Relaxed structures from a DFT study of a vacancy of Mo in free-standing monolayer MoSi2N4

They can include metastable forms and reference structures, such as a clean host or a free molecule. Learned potentials proposed many of the starting structures, and made any amorphous part.

A slab (Mo35N144Si72, charge -2, net moment 2 μB), relaxed in HSE06:
251
Lattice="17.2989 0 0 -8.6494 14.9813 0 0 0 23" pbc="T T F"
N 1.433 0.828 8.05
N 4.319 0.831 8.039
N 7.207 0.833 8.032
N 10.092 0.833 8.032
N 12.979 0.831 8.039
N 15.865 0.828 8.049
N 0 3.346 7.994
N 2.879 3.325 8.039
N 5.765 3.328 8.032
N 8.649 3.329 8.031
N 11.534 3.328 8.032
N 14.419 3.325 8.039
N -1.443 5.832 8.026
N 1.443 5.832 8.026
N 4.325 5.825 8.032
N 7.208 5.826 8.031
N 10.091 5.826 8.031
N 12.974 5.825 8.032
N -2.883 8.323 8.028
N 0 8.326 8.023
N 2.883 8.323 8.028
N 5.767 8.324 8.032
N 8.649 8.325 8.032
N 11.531 8.324 8.032
N -4.32 10.816 8.025
N -1.439 10.818 8.023
N 1.439 10.818 8.023
N 4.32 10.816 8.026
N 7.209 10.825 8.039
N 10.089 10.825 8.039
N -5.752 13.308 7.994
N -2.877 13.315 8.026
N 0 13.317 8.028
N 2.877 13.315 8.026
N 5.752 13.308 7.993
N 8.649 13.326 8.049
Si 5.758 1.661 8.542
Si 8.649 1.664 8.54
Si 11.54 1.661 8.542
Si -1.433 4.161 8.537
Si 1.433 4.161 8.537
Si 4.318 4.156 8.542
Si 7.205 4.16 8.539
Si 10.093 4.16 8.539
Si 12.981 4.156 8.542
Si -2.882 6.658 8.539
Si 0 6.66 8.533
Si 2.882 6.658 8.539
Si 5.765 6.659 8.54
Si 8.649 6.661 8.539
Si 11.533 6.659 8.54
Si -4.324 9.157 8.538
Si -1.441 9.155 8.534
Si 1.441 9.155 8.535
Si 4.324 9.156 8.539
Si 7.209 9.164 8.542
Si 10.09 9.164 8.542
Si -5.763 11.66 8.536
Si -2.882 11.651 8.533
Si 0 11.652 8.534
Si 2.882 11.651 8.533
Si 5.762 11.66 8.536
Si -4.33 14.142 8.536
Si -1.443 14.148 8.539
Si 1.442 14.148 8.539
Si 4.33 14.141 8.536
Si 0 1.675 8.581
Si 2.866 1.655 8.559
Si 14.433 1.655 8.559
Si 8.649 11.672 8.559
Si -7.199 14.143 8.58
Si 7.198 14.143 8.581
N 2.851 1.646 10.283
N 14.448 1.646 10.283
N 5.761 1.664 10.271
N 8.649 1.665 10.269
N 11.537 1.664 10.271
N 0 1.805 10.268
N -1.442 4.191 10.269
N 1.442 4.19 10.269
N 4.322 4.157 10.27
N 7.207 4.161 10.269
N 10.092 4.161 10.269
N 12.977 4.157 10.27
N -2.885 6.663 10.268
N 0 6.674 10.264
N 2.884 6.663 10.268
N 5.766 6.658 10.269
N 8.649 6.659 10.269
N 11.532 6.658 10.269
N -4.321 9.151 10.268
N -1.439 9.156 10.265
N 1.439 9.156 10.265
N 4.321 9.152 10.268
N 7.21 9.16 10.27
N 10.089 9.16 10.27
N -5.741 11.637 10.268
N -2.87 11.644 10.263
N 0 11.65 10.265
N 2.87 11.644 10.264
N 5.741 11.638 10.269
N 8.649 11.689 10.282
N -7.086 14.079 10.267
N -4.3 14.135 10.269
N -1.437 14.148 10.268
N 1.437 14.148 10.268
N 4.3 14.135 10.269
N 7.087 14.079 10.267
Mo 5.772 -0.001 11.5
Mo 8.649 -0.001 11.5
Mo 11.526 -0.001 11.5
Mo -1.392 2.516 11.5
Mo 1.391 2.516 11.5
Mo 4.307 2.487 11.5
Mo 7.205 2.496 11.5
Mo 10.094 2.496 11.5
Mo 12.991 2.487 11.5
Mo -2.885 5 11.5
Mo 0 5.02 11.5
Mo 2.885 5 11.5
Mo 5.764 4.991 11.5
Mo 8.649 4.994 11.5
Mo 11.535 4.991 11.5
Mo -4.324 7.491 11.5
Mo -1.441 7.497 11.5
Mo 1.441 7.497 11.5
Mo 4.324 7.491 11.5
Mo 7.209 7.494 11.5
Mo 10.09 7.494 11.5
Mo -5.762 9.983 11.5
Mo -2.878 9.985 11.5
Mo 0 9.988 11.5
Mo 2.878 9.985 11.5
Mo 5.762 9.983 11.5
Mo 8.649 10.007 11.5
Mo -7.166 12.518 11.5
Mo -4.302 12.471 11.5
Mo -1.437 12.481 11.5
Mo 1.436 12.481 11.5
Mo 4.302 12.471 11.5
Mo 7.166 12.518 11.5
Mo -5.775 14.928 11.5
Mo 5.774 14.929 11.5
N 2.85 1.646 12.717
N 14.447 1.646 12.718
N 5.761 1.664 12.73
N 8.649 1.665 12.731
N 11.538 1.664 12.73
N 0 1.805 12.733
N -1.442 4.191 12.732
N 1.442 4.19 12.731
N 4.322 4.157 12.73
N 7.207 4.161 12.731
N 10.092 4.161 12.731
N 12.977 4.157 12.73
N -2.885 6.663 12.732
N 0 6.674 12.737
N 2.884 6.663 12.732
N 5.766 6.658 12.731
N 8.649 6.659 12.731
N 11.532 6.658 12.731
N -4.321 9.152 12.732
N -1.44 9.157 12.735
N 1.439 9.157 12.735
N 4.321 9.152 12.732
N 7.21 9.16 12.729
N 10.089 9.16 12.729
N -5.741 11.637 12.731
N -2.87 11.644 12.736
N 0 11.65 12.735
N 2.87 11.644 12.736
N 5.742 11.638 12.731
N 8.649 11.689 12.717
N -7.087 14.079 12.733
N -4.3 14.135 12.731
N -1.437 14.148 12.732
N 1.437 14.148 12.732
N 4.3 14.135 12.731
N 7.087 14.079 12.733
Si 0 1.675 14.419
Si 2.866 1.654 14.441
Si 14.433 1.655 14.441
Si 8.649 11.672 14.441
Si -7.198 14.143 14.419
Si 7.199 14.143 14.419
Si 5.758 1.661 14.458
Si 8.649 1.664 14.46
Si 11.541 1.661 14.458
Si -1.433 4.161 14.464
Si 1.433 4.161 14.464
Si 4.318 4.156 14.458
Si 7.205 4.16 14.461
Si 10.093 4.16 14.461
Si 12.981 4.156 14.459
Si -2.882 6.658 14.462
Si 0 6.66 14.467
Si 2.882 6.658 14.462
Si 5.765 6.659 14.46
Si 8.649 6.661 14.461
Si 11.533 6.659 14.46
Si -4.324 9.156 14.461
Si -1.441 9.155 14.466
Si 1.441 9.155 14.466
Si 4.324 9.157 14.461
Si 7.209 9.164 14.458
Si 10.09 9.164 14.458
Si -5.762 11.66 14.464
Si -2.882 11.651 14.467
Si 0 11.652 14.466
Si 2.882 11.651 14.467
Si 5.762 11.66 14.464
Si -4.33 14.141 14.464
Si -1.443 14.148 14.461
Si 1.443 14.148 14.461
Si 4.33 14.142 14.464
N 1.434 0.828 14.951
N 4.319 0.831 14.961
N 7.207 0.833 14.968
N 10.092 0.833 14.968
N 12.979 0.831 14.961
N 15.865 0.828 14.951
N 0 3.346 15.006
N 2.88 3.325 14.961
N 5.765 3.328 14.968
N 8.649 3.329 14.969
N 11.534 3.328 14.969
N 14.419 3.325 14.961
N -1.443 5.832 14.975
N 1.443 5.832 14.974
N 4.325 5.825 14.968
N 7.208 5.826 14.969
N 10.091 5.826 14.969
N 12.974 5.825 14.968
N -2.883 8.323 14.972
N 0 8.326 14.977
N 2.883 8.323 14.972
N 5.767 8.324 14.968
N 8.649 8.325 14.968
N 11.531 8.324 14.968
N -4.32 10.816 14.974
N -1.439 10.818 14.977
N 1.439 10.818 14.977
N 4.32 10.816 14.974
N 7.209 10.825 14.961
N 10.089 10.825 14.96
N -5.752 13.308 15.007
N -2.877 13.315 14.974
N 0 13.317 14.972
N 2.877 13.315 14.974
N 5.752 13.309 15.006
N 8.65 13.326 14.951

A slab (Mo35N144Si72, charge -2), relaxed in HSE06:
251
Lattice="17.2989 0 0 -8.6494 14.9813 0 0 0 23" pbc="T T F"
N 4.319 0.833 8.036
N 7.208 0.833 8.031
N 10.094 0.833 8.034
N 12.982 0.83 8.045
N 15.864 0.828 8.037
N 0.001 3.35 7.99
N 2.881 3.329 8.034
N 5.766 3.329 8.032
N 8.651 3.329 8.031
N 11.537 3.327 8.033
N 14.422 3.323 8.045
N -1.443 5.834 8.026
N 1.443 5.833 8.029
N 4.325 5.826 8.032
N 7.209 5.825 8.031
N 10.092 5.825 8.031
N 12.976 5.823 8.034
N -2.884 8.324 8.028
N -0.001 8.327 8.024
N 2.883 8.323 8.028
N 5.767 8.323 8.032
N 8.65 8.323 8.031
N 11.532 8.323 8.031
N -4.323 10.818 8.023
N -1.442 10.82 8.024
N 1.438 10.819 8.024
N 4.319 10.815 8.028
N 7.207 10.822 8.034
N 10.088 10.824 8.037
N -5.763 13.315 8.009
N -2.881 13.316 8.023
N -0.002 13.317 8.028
N 2.876 13.314 8.026
N 5.748 13.305 7.989
N 1.431 0.833 8.054
N 8.643 13.326 8.054
Si 5.759 1.661 8.541
Si 8.65 1.663 8.54
Si 11.543 1.66 8.543
Si -1.431 4.163 8.536
Si 1.435 4.161 8.537
Si 4.32 4.157 8.542
Si 7.207 4.16 8.539
Si 10.095 4.159 8.539
Si 12.983 4.155 8.543
Si -2.882 6.659 8.539
Si 0 6.661 8.534
Si 2.883 6.658 8.539
Si 5.766 6.658 8.54
Si 8.651 6.66 8.539
Si 11.535 6.659 8.54
Si -4.326 9.159 8.538
Si -1.443 9.157 8.535
Si 1.441 9.156 8.535
Si 4.324 9.155 8.539
Si 7.209 9.162 8.541
Si 10.09 9.163 8.54
Si -5.766 11.662 8.539
Si -2.885 11.654 8.533
Si -0.002 11.652 8.535
Si 2.88 11.65 8.534
Si 5.763 11.658 8.537
Si -4.333 14.145 8.539
Si -1.446 14.148 8.538
Si 1.441 14.148 8.539
Si 4.328 14.139 8.535
Si -0.005 1.679 8.574
Si 2.868 1.659 8.554
Si 14.437 1.652 8.566
Si 8.646 11.669 8.554
Si -7.209 14.15 8.595
Si 7.192 14.145 8.573
N 14.47 1.632 10.29
N 2.861 1.667 10.277
N 5.767 1.662 10.269
N 8.653 1.664 10.269
N 11.545 1.663 10.272
N -0.028 1.822 10.259
N -1.436 4.199 10.27
N 1.446 4.182 10.271
N 4.326 4.159 10.27
N 7.21 4.161 10.269
N 10.096 4.159 10.269
N 12.982 4.151 10.272
N -2.884 6.665 10.269
N 0.002 6.675 10.264
N 2.886 6.662 10.268
N 5.769 6.657 10.269
N 8.651 6.657 10.269
N 11.535 6.656 10.269
N -4.322 9.154 10.268
N -1.44 9.158 10.265
N 1.44 9.156 10.266
N 4.323 9.151 10.268
N 7.211 9.156 10.27
N 10.093 9.156 10.269
N -5.747 11.64 10.266
N -2.875 11.647 10.263
N -0.002 11.65 10.265
N 2.87 11.642 10.264
N 5.75 11.638 10.271
N 8.636 11.672 10.277
N -7.137 14.107 10.289
N -4.305 14.139 10.266
N -1.439 14.148 10.268
N 1.435 14.147 10.269
N 4.294 14.126 10.27
N 7.056 14.092 10.258
Mo 5.769 0 11.5
Mo -1.357 2.532 11.5
Mo 1.427 2.498 11.5
Mo 4.318 2.488 11.5
Mo 7.208 2.496 11.5
Mo 10.099 2.494 11.5
Mo 13.004 2.479 11.5
Mo -2.884 5.001 11.5
Mo 0.006 5.022 11.5
Mo 2.885 4.998 11.5
Mo 5.767 4.991 11.5
Mo 8.653 4.992 11.5
Mo 11.539 4.988 11.5
Mo -4.324 7.493 11.5
Mo -1.44 7.498 11.5
Mo 1.443 7.497 11.5
Mo 4.326 7.49 11.5
Mo 7.211 7.491 11.5
Mo 10.092 7.491 11.5
Mo -5.764 9.985 11.5
Mo -2.88 9.988 11.5
Mo -0.001 9.988 11.5
Mo 2.878 9.983 11.5
Mo 5.764 9.983 11.5
Mo 8.654 9.999 11.5
Mo -7.181 12.522 11.5
Mo -4.31 12.476 11.5
Mo -1.44 12.481 11.5
Mo 1.435 12.48 11.5
Mo 4.303 12.466 11.5
Mo 7.198 12.497 11.5
Mo -5.785 14.943 11.5
Mo 5.777 14.891 11.501
Mo -0.001 14.98 11.5
Mo 2.876 14.978 11.5
N 14.47 1.632 12.711
N 2.861 1.667 12.723
N 5.767 1.662 12.731
N 8.653 1.664 12.731
N 11.545 1.663 12.729
N -0.028 1.822 12.742
N -1.436 4.199 12.731
N 1.446 4.182 12.73
N 4.326 4.159 12.73
N 7.21 4.161 12.731
N 10.096 4.159 12.731
N 12.982 4.151 12.729
N -2.884 6.665 12.732
N 0.002 6.675 12.736
N 2.886 6.662 12.732
N 5.769 6.657 12.731
N 8.651 6.657 12.731
N 11.535 6.656 12.731
N -4.322 9.154 12.732
N -1.44 9.158 12.735
N 1.44 9.156 12.735
N 4.323 9.151 12.732
N 7.211 9.156 12.73
N 10.093 9.156 12.731
N -5.747 11.641 12.734
N -2.875 11.647 12.736
N -0.002 11.65 12.735
N 2.87 11.642 12.736
N 5.75 11.638 12.729
N 8.636 11.672 12.723
N -7.137 14.107 12.711
N -4.305 14.139 12.734
N -1.439 14.148 12.732
N 1.435 14.147 12.732
N 4.294 14.126 12.731
N 7.055 14.092 12.743
Si -0.005 1.68 14.427
Si 2.868 1.659 14.446
Si 14.437 1.652 14.435
Si 8.646 11.669 14.446
Si -7.209 14.15 14.405
Si 7.192 14.146 14.428
Si 5.759 1.661 14.459
Si 8.65 1.663 14.46
Si 11.543 1.66 14.458
Si -1.431 4.163 14.465
Si 1.435 4.161 14.463
Si 4.32 4.157 14.459
Si 7.207 4.16 14.461
Si 10.096 4.159 14.461
Si 12.983 4.155 14.457
Si -2.882 6.66 14.461
Si 0 6.661 14.467
Si 2.883 6.658 14.461
Si 5.766 6.658 14.46
Si 8.651 6.66 14.461
Si 11.535 6.659 14.46
Si -4.326 9.159 14.462
Si -1.443 9.157 14.465
Si 1.441 9.156 14.465
Si 4.324 9.156 14.461
Si 7.209 9.162 14.458
Si 10.09 9.163 14.459
Si -5.766 11.662 14.46
Si -2.885 11.654 14.467
Si -0.002 11.652 14.465
Si 2.88 11.65 14.466
Si 5.763 11.658 14.463
Si -4.333 14.145 14.46
Si -1.446 14.148 14.462
Si 1.441 14.148 14.461
Si 4.328 14.139 14.465
N 1.431 0.833 14.946
N 8.643 13.326 14.946
N 4.319 0.833 14.964
N 7.208 0.833 14.969
N 10.094 0.833 14.967
N 12.982 0.83 14.956
N 15.864 0.828 14.964
N 2.881 3.329 14.966
N 5.766 3.329 14.969
N 8.651 3.329 14.969
N 11.537 3.327 14.968
N 14.422 3.323 14.956
N 0.001 3.35 15.011
N -1.443 5.834 14.974
N 1.443 5.833 14.972
N 4.325 5.826 14.968
N 7.209 5.825 14.969
N 10.092 5.825 14.969
N 12.976 5.823 14.967
N -2.884 8.324 14.972
N -0.001 8.327 14.976
N 2.883 8.323 14.972
N 5.767 8.323 14.968
N 8.65 8.323 14.968
N 11.532 8.323 14.969
N -4.323 10.818 14.977
N -1.442 10.82 14.976
N 1.438 10.819 14.976
N 4.319 10.816 14.972
N 7.207 10.822 14.966
N 10.087 10.824 14.963
N -5.763 13.315 14.991
N -2.881 13.316 14.977
N -0.002 13.317 14.972
N 2.876 13.314 14.974
N 5.748 13.306 15.011

A slab (Mo35N144Si72, charge -2), relaxed in HSE06:
251
Lattice="17.2989 0 0 -8.6494 14.9813 0 0 0 23" pbc="T T F"
N 4.321 0.831 8.038
N 7.207 0.833 8.032
N 10.092 0.833 8.032
N 12.978 0.831 8.038
N 0 3.342 7.995
N 2.88 3.325 8.037
N 5.765 3.329 8.032
N 8.649 3.33 8.031
N 11.534 3.329 8.032
N 14.418 3.325 8.037
N -1.443 5.83 8.027
N 1.443 5.83 8.027
N 4.325 5.825 8.032
N 7.208 5.827 8.031
N 10.09 5.827 8.031
N 12.974 5.825 8.032
N -2.883 8.322 8.028
N 0 8.324 8.024
N 2.883 8.322 8.028
N 5.768 8.325 8.033
N 8.649 8.326 8.032
N 11.531 8.325 8.033
N -4.32 10.816 8.026
N -1.439 10.817 8.023
N 1.439 10.817 8.023
N 4.32 10.816 8.026
N 7.21 10.827 8.042
N 10.089 10.827 8.042
N -5.751 13.309 7.994
N -2.877 13.314 8.025
N 0 13.316 8.028
N 2.876 13.314 8.025
N 5.751 13.309 7.994
N 8.649 13.327 8.044
N 1.436 0.826 8.05
N 15.863 0.826 8.05
Si 5.759 1.662 8.542
Si 8.649 1.664 8.54
Si 11.539 1.662 8.542
Si -1.432 4.158 8.537
Si 1.432 4.158 8.537
Si 4.318 4.157 8.541
Si 7.206 4.161 8.539
Si 10.093 4.161 8.539
Si 12.981 4.156 8.541
Si -2.882 6.657 8.539
Si 0 6.657 8.534
Si 2.881 6.657 8.539
Si 5.766 6.66 8.54
Si 8.649 6.663 8.539
Si 11.533 6.66 8.54
Si -4.324 9.156 8.539
Si -1.441 9.154 8.535
Si 1.441 9.154 8.535
Si 4.324 9.156 8.539
Si 7.209 9.166 8.542
Si 10.089 9.166 8.542
Si -5.762 11.661 8.536
Si -2.881 11.651 8.533
Si 0 11.651 8.535
Si 2.881 11.651 8.533
Si 5.761 11.661 8.536
Si -4.328 14.142 8.536
Si -1.442 14.148 8.538
Si 1.442 14.148 8.538
Si 4.328 14.142 8.536
Si 0 1.672 8.584
Si 2.868 1.655 8.556
Si 14.431 1.655 8.556
Si 8.649 11.676 8.562
Si -7.199 14.142 8.578
Si 7.199 14.142 8.578
N 2.858 1.653 10.28
N 5.764 1.665 10.27
N 8.649 1.666 10.269
N 11.535 1.665 10.27
N 14.441 1.653 10.28
N 0 1.784 10.269
N -1.441 4.183 10.269
N 1.441 4.183 10.269
N 4.323 4.16 10.27
N 7.207 4.163 10.269
N 10.091 4.163 10.269
N 12.976 4.159 10.27
N -2.884 6.661 10.268
N 0 6.67 10.265
N 2.884 6.661 10.268
N 5.767 6.66 10.269
N 8.649 6.662 10.269
N 11.532 6.66 10.269
N -4.321 9.151 10.269
N -1.439 9.155 10.265
N 1.439 9.155 10.265
N 4.32 9.151 10.269
N 7.212 9.164 10.271
N 10.087 9.164 10.271
N -5.737 11.639 10.269
N -2.868 11.644 10.263
N 0 11.649 10.265
N 2.868 11.644 10.263
N 5.737 11.638 10.269
N 8.649 11.704 10.286
N -7.088 14.068 10.266
N -4.297 14.137 10.268
N -1.436 14.148 10.268
N 1.436 14.148 10.268
N 4.297 14.137 10.268
N 7.088 14.068 10.266
Mo 5.774 -0.001 11.5
Mo 8.649 0 11.5
Mo 11.524 -0.001 11.5
Mo -1.397 2.504 11.5
Mo 1.398 2.504 11.5
Mo 4.311 2.49 11.5
Mo 7.205 2.498 11.5
Mo 10.093 2.498 11.5
Mo 12.988 2.49 11.5
Mo -2.884 4.997 11.5
Mo 0 5.013 11.5
Mo 2.884 4.997 11.5
Mo 5.765 4.993 11.5
Mo 8.649 4.996 11.5
Mo 11.534 4.993 11.5
Mo -4.324 7.49 11.5
Mo -1.441 7.494 11.5
Mo 1.441 7.494 11.5
Mo 4.324 7.49 11.5
Mo 7.209 7.497 11.5
Mo 10.09 7.497 11.5
Mo -5.762 9.983 11.5
Mo -2.877 9.984 11.5
Mo 0 9.986 11.5
Mo 2.877 9.984 11.5
Mo 5.762 9.983 11.5
Mo 8.649 10.016 11.5
Mo -7.15 12.532 11.5
Mo -4.299 12.472 11.5
Mo -1.436 12.481 11.5
Mo 1.436 12.481 11.5
Mo 4.299 12.472 11.5
Mo 7.15 12.531 11.5
Mo -5.766 14.944 11.5
Mo 5.766 14.944 11.5
N 2.858 1.653 12.72
N 5.764 1.665 12.73
N 8.649 1.666 12.731
N 11.535 1.665 12.73
N 14.441 1.653 12.72
N 0 1.784 12.731
N -1.441 4.183 12.731
N 1.441 4.183 12.731
N 4.323 4.16 12.73
N 7.207 4.163 12.731
N 10.091 4.163 12.731
N 12.976 4.159 12.73
N -2.884 6.661 12.732
N 0 6.67 12.735
N 2.884 6.661 12.732
N 5.767 6.66 12.731
N 8.649 6.662 12.731
N 11.532 6.66 12.731
N -4.321 9.151 12.731
N -1.439 9.155 12.735
N 1.439 9.155 12.735
N 4.32 9.151 12.731
N 7.212 9.164 12.729
N 10.087 9.164 12.729
N -5.737 11.639 12.731
N -2.868 11.644 12.737
N 0 11.649 12.735
N 2.868 11.644 12.737
N 5.737 11.638 12.731
N 8.649 11.704 12.714
N -7.088 14.068 12.734
N -4.297 14.137 12.732
N -1.436 14.148 12.732
N 1.436 14.148 12.732
N 4.297 14.137 12.732
N 7.088 14.068 12.734
Si 0 1.672 14.415
Si 2.868 1.655 14.444
Si 14.431 1.655 14.444
Si 8.649 11.676 14.438
Si -7.199 14.142 14.422
Si 7.198 14.142 14.422
Si 5.759 1.662 14.458
Si 8.649 1.664 14.46
Si 11.539 1.662 14.458
Si -1.432 4.158 14.463
Si 1.432 4.158 14.463
Si 4.318 4.157 14.459
Si 7.206 4.161 14.461
Si 10.093 4.161 14.461
Si 12.981 4.156 14.459
Si -2.882 6.657 14.461
Si 0 6.657 14.466
Si 2.881 6.657 14.461
Si 5.766 6.66 14.46
Si 8.649 6.663 14.461
Si 11.533 6.66 14.46
Si -4.324 9.156 14.461
Si -1.441 9.154 14.465
Si 1.441 9.154 14.465
Si 4.324 9.156 14.461
Si 7.209 9.166 14.458
Si 10.089 9.166 14.458
Si -5.762 11.661 14.464
Si -2.881 11.651 14.467
Si 0 11.651 14.465
Si 2.881 11.651 14.467
Si 5.761 11.661 14.464
Si -4.328 14.142 14.464
Si -1.442 14.148 14.462
Si 1.442 14.148 14.462
Si 4.328 14.142 14.464
N 1.436 0.826 14.95
N 15.863 0.826 14.95
N 4.321 0.831 14.962
N 7.207 0.833 14.968
N 10.092 0.833 14.968
N 12.978 0.831 14.962
N 0 3.342 15.005
N 2.88 3.325 14.963
N 5.765 3.329 14.968
N 8.649 3.33 14.969
N 11.534 3.329 14.968
N 14.418 3.325 14.963
N -1.443 5.83 14.973
N 1.443 5.83 14.973
N 4.325 5.825 14.968
N 7.208 5.827 14.969
N 10.09 5.827 14.969
N 12.974 5.825 14.968
N -2.883 8.322 14.972
N 0 8.324 14.976
N 2.883 8.322 14.972
N 5.768 8.325 14.967
N 8.649 8.326 14.968
N 11.531 8.325 14.967
N -4.32 10.816 14.974
N -1.439 10.817 14.977
N 1.439 10.817 14.977
N 4.32 10.816 14.974
N 7.21 10.827 14.958
N 10.089 10.827 14.958
N -5.751 13.309 15.006
N -2.877 13.314 14.975
N 0 13.316 14.972
N 2.876 13.314 14.975
N 5.751 13.309 15.006
N 8.649 13.327 14.956

A slab (Mo35N144Si72), relaxed in rev-vdW-DF2:
251
Lattice="17.4158 0 0 -8.7079 15.0825 0 0 0 23" pbc="T T F"
N 1.444 0.834 8.022
N 4.348 0.837 8.021
N 7.255 0.839 8.013
N 10.161 0.839 8.013
N 13.068 0.837 8.021
N 15.972 0.834 8.021
N 2.899 3.347 8.021
N 14.517 3.347 8.021
N 0 3.367 7.978
N 5.804 3.351 8.011
N 8.708 3.352 8.01
N 11.612 3.351 8.011
N -1.453 5.869 8.01
N 1.453 5.869 8.01
N 4.354 5.863 8.013
N 7.257 5.865 8.01
N 10.159 5.865 8.01
N 13.062 5.863 8.013
N -2.903 8.379 8.01
N 0 8.381 8.007
N 2.903 8.379 8.011
N 5.807 8.38 8.013
N 8.708 8.381 8.011
N 11.609 8.38 8.013
N -4.351 10.89 8.01
N -1.45 10.892 8.006
N 1.45 10.892 8.007
N 4.352 10.89 8.01
N 7.259 10.899 8.021
N 10.157 10.899 8.021
N -5.792 13.399 7.977
N -2.899 13.406 8.01
N 0 13.407 8.01
N 2.899 13.406 8.01
N 5.792 13.399 7.978
N 8.708 13.415 8.022
Si 0 1.687 8.527
Si 2.889 1.668 8.521
Si 5.8 1.675 8.512
Si 8.708 1.676 8.512
Si 11.615 1.675 8.512
Si 14.526 1.668 8.521
Si -1.445 4.191 8.507
Si 1.446 4.191 8.507
Si 4.351 4.186 8.512
Si 7.255 4.189 8.51
Si 10.16 4.189 8.51
Si 13.065 4.186 8.512
Si -2.903 6.703 8.512
Si 0 6.706 8.507
Si 2.903 6.703 8.512
Si 5.806 6.703 8.512
Si 8.708 6.705 8.51
Si 11.61 6.703 8.512
Si -4.354 9.217 8.511
Si -1.451 9.217 8.508
Si 1.451 9.217 8.509
Si 4.354 9.217 8.512
Si 7.258 9.222 8.512
Si 10.158 9.222 8.512
Si -5.801 11.735 8.507
Si -2.901 11.73 8.506
Si 0 11.731 8.508
Si 2.901 11.73 8.507
Si 5.801 11.735 8.507
Si 8.708 11.746 8.521
Si -7.247 14.239 8.527
Si -4.356 14.239 8.507
Si -1.451 14.245 8.511
Si 1.451 14.245 8.511
Si 4.356 14.239 8.507
Si 7.247 14.239 8.527
N 0 1.818 10.24
N -7.133 14.173 10.24
N 7.133 14.173 10.24
N 2.868 1.656 10.268
N 5.798 1.676 10.256
N 8.708 1.678 10.256
N 11.618 1.676 10.256
N 14.548 1.656 10.268
N -1.451 4.209 10.258
N 1.452 4.209 10.258
N 4.35 4.183 10.256
N 7.256 4.189 10.254
N 10.16 4.189 10.254
N 13.066 4.183 10.256
N -2.905 6.705 10.255
N 0 6.713 10.251
N 2.905 6.705 10.256
N 5.807 6.702 10.256
N 8.708 6.704 10.254
N 11.609 6.702 10.256
N -4.353 9.215 10.255
N -1.45 9.218 10.253
N 1.45 9.218 10.253
N 4.353 9.214 10.256
N 7.26 9.224 10.256
N 10.155 9.224 10.256
N -5.788 11.721 10.258
N -2.894 11.726 10.251
N 0 11.73 10.253
N 2.894 11.726 10.251
N 5.788 11.721 10.258
N 8.708 11.771 10.268
N -4.337 14.235 10.258
N -1.449 14.245 10.255
N 1.449 14.245 10.255
N 4.337 14.235 10.258
Mo 5.81 0.002 11.5
Mo 8.708 0.001 11.5
Mo 11.606 0.002 11.5
Mo -1.398 2.524 11.5
Mo 1.398 2.524 11.5
Mo 4.333 2.502 11.5
Mo 7.253 2.514 11.5
Mo 10.163 2.514 11.5
Mo 13.083 2.502 11.5
Mo 0 5.049 11.5
Mo 2.907 5.03 11.5
Mo 5.804 5.024 11.5
Mo 8.708 5.027 11.5
Mo 11.612 5.024 11.5
Mo 14.509 5.03 11.5
Mo -4.354 7.541 11.5
Mo -1.451 7.545 11.5
Mo 1.451 7.545 11.5
Mo 4.354 7.541 11.5
Mo 7.259 7.544 11.5
Mo 10.157 7.544 11.5
Mo -2.9 10.053 11.5
Mo 0 10.055 11.5
Mo 2.9 10.053 11.5
Mo 5.805 10.05 11.5
Mo 8.708 10.079 11.5
Mo 11.611 10.05 11.5
Mo -7.221 12.609 11.5
Mo -4.336 12.558 11.5
Mo -1.448 12.567 11.5
Mo 1.448 12.567 11.5
Mo 4.336 12.558 11.5
Mo 7.221 12.609 11.5
Mo -5.823 15.031 11.5
Mo 5.823 15.031 11.5
N 2.868 1.656 12.732
N 5.798 1.676 12.744
N 8.708 1.678 12.745
N 11.618 1.676 12.744
N 14.548 1.656 12.733
N -1.451 4.209 12.742
N 1.451 4.209 12.742
N 4.35 4.183 12.744
N 7.256 4.189 12.746
N 10.16 4.189 12.746
N 13.066 4.183 12.744
N -2.905 6.705 12.745
N 0 6.713 12.749
N 2.905 6.705 12.745
N 5.807 6.702 12.745
N 8.708 6.704 12.746
N 11.609 6.702 12.745
N -4.353 9.215 12.745
N -1.45 9.218 12.747
N 1.45 9.218 12.747
N 4.353 9.214 12.745
N 7.26 9.224 12.744
N 10.155 9.224 12.744
N -5.788 11.721 12.742
N -2.894 11.726 12.749
N 0 11.73 12.747
N 2.894 11.726 12.749
N 5.788 11.721 12.742
N 8.708 11.771 12.732
N -4.337 14.235 12.742
N -1.449 14.245 12.745
N 1.449 14.245 12.745
N 4.337 14.235 12.742
N 0 1.818 12.76
N -7.133 14.173 12.759
N 7.133 14.173 12.76
Si 0 1.687 14.473
Si 2.889 1.668 14.479
Si 5.801 1.675 14.488
Si 8.708 1.676 14.489
Si 11.615 1.675 14.488
Si 14.526 1.668 14.479
Si -1.445 4.191 14.493
Si 1.445 4.191 14.493
Si 4.351 4.186 14.488
Si 7.255 4.189 14.49
Si 10.16 4.189 14.49
Si 13.065 4.186 14.488
Si -2.903 6.703 14.489
Si 0 6.706 14.494
Si 2.903 6.703 14.489
Si 5.806 6.703 14.489
Si 8.708 6.705 14.49
Si 11.61 6.703 14.489
Si -4.354 9.217 14.489
Si -1.451 9.217 14.492
Si 1.451 9.217 14.492
Si 4.354 9.217 14.489
Si 7.258 9.222 14.488
Si 10.158 9.222 14.488
Si -5.801 11.735 14.492
Si -2.901 11.73 14.493
Si 0 11.731 14.492
Si 2.901 11.73 14.494
Si 5.801 11.735 14.493
Si 8.708 11.746 14.479
Si -7.247 14.239 14.473
Si -4.356 14.239 14.492
Si -1.451 14.245 14.489
Si 1.451 14.245 14.489
Si 4.355 14.239 14.493
Si 7.247 14.239 14.473
N 1.444 0.834 14.978
N 4.348 0.837 14.979
N 7.255 0.839 14.987
N 10.161 0.839 14.987
N 13.068 0.837 14.98
N 15.972 0.834 14.979
N 2.899 3.347 14.979
N 14.517 3.347 14.98
N 0 3.367 15.022
N 5.804 3.351 14.989
N 8.708 3.352 14.99
N 11.612 3.351 14.989
N -1.452 5.869 14.99
N 1.453 5.869 14.99
N 4.354 5.864 14.987
N 7.257 5.865 14.99
N 10.159 5.865 14.99
N 13.062 5.864 14.987
N -2.903 8.379 14.99
N 0 8.381 14.994
N 2.903 8.379 14.99
N 5.807 8.38 14.987
N 8.708 8.381 14.989
N 11.609 8.38 14.987
N -4.352 10.89 14.99
N -1.45 10.892 14.994
N 1.45 10.892 14.994
N 4.352 10.89 14.99
N 7.259 10.899 14.979
N 10.157 10.899 14.979
N -5.792 13.399 15.021
N -2.899 13.406 14.99
N 0 13.407 14.99
N 2.899 13.406 14.99
N 5.792 13.399 15.023
N 8.708 13.415 14.978
